Relaxed structures: Hf(0001) on Ti2N(101) (anti-rutile structure)

The metal film is strained to fit the substrate, and the learned potential PET-MAD placed it. DFT then relaxed the substrate's upper half and the film's two nearest planes, with the rest of the film rigid.

The substrate's slab alone (16 N and 32 Ti atoms), relaxed in r2SCAN+rVV10:
48
Lattice="-5.7764 0 0 0 -9.8499 0 0 0 29.1431" pbc="T T F"
Ti -4.244 -6.443 5.503
Ti -1.361 -5.875 5.5
Ti -4.244 -1.518 5.503
Ti -1.361 -0.95 5.5
N -3.103 -9.793 5.941
N -0.214 -7.443 5.941
N -3.103 -4.868 5.941
N -0.214 -2.518 5.941
Ti -4.846 -8.944 6.745
Ti -1.957 -8.294 6.743
Ti -4.846 -4.019 6.745
Ti -1.957 -3.369 6.743
Ti -0.134 -6.412 7.863
Ti -3.022 -5.902 7.863
Ti -0.134 -1.486 7.863
Ti -3.022 -0.977 7.863
N -4.722 -9.843 8.602
N -1.834 -7.395 8.602
N -4.722 -4.918 8.602
N -1.834 -2.47 8.602
Ti -0.598 -8.849 9.362
Ti -3.486 -8.388 9.362
Ti -0.598 -3.924 9.362
Ti -3.486 -3.463 9.362
Ti -1.752 -6.407 10.426
Ti -4.64 -5.907 10.425
Ti -1.752 -1.482 10.426
Ti -4.64 -0.982 10.425
N -3.422 -7.383 11.173
N -0.534 -4.931 11.172
N -3.422 -2.458 11.173
N -0.534 -0.006 11.172
Ti -2.25 -8.894 11.902
Ti -5.138 -8.345 11.902
Ti -2.25 -3.969 11.902
Ti -5.138 -3.42 11.902
Ti -3.287 -6.499 13.039
Ti -0.398 -5.816 13.037
Ti -3.287 -1.574 13.039
Ti -0.398 -0.891 13.037
N -5.045 -7.329 13.835
N -2.156 -4.987 13.835
N -5.045 -2.404 13.835
N -2.156 -0.062 13.835
Ti -3.92 -8.921 14.256
Ti -1.035 -8.317 14.255
Ti -3.92 -3.996 14.256
Ti -1.035 -3.392 14.255

The strained film alone (24 Hf atoms), relaxed in r2SCAN+rVV10:
24
Lattice="-5.7764 0 0 0 -9.8499 0 0 0 29.1431" pbc="T T F"
Hf -4.476 -8.827 16.662
Hf -1.588 -7.186 16.662
Hf -4.476 -5.544 16.662
Hf -1.588 -3.903 16.662
Hf -4.476 -2.261 16.662
Hf -1.588 -0.619 16.662
Hf -2.577 -8.828 18.971
Hf -5.465 -7.186 18.971
Hf -2.577 -5.545 18.971
Hf -5.465 -3.903 18.971
Hf -2.577 -2.261 18.971
Hf -5.465 -0.62 18.971
Hf -4.467 -8.827 21.524
Hf -1.579 -7.185 21.524
Hf -4.467 -5.544 21.524
Hf -1.579 -3.902 21.524
Hf -4.467 -2.261 21.524
Hf -1.579 -0.619 21.524
Hf -2.541 -8.827 24.038
Hf -5.43 -7.185 24.038
Hf -2.541 -5.544 24.038
Hf -5.43 -3.902 24.038
Hf -2.541 -2.26 24.038
Hf -5.43 -0.619 24.038
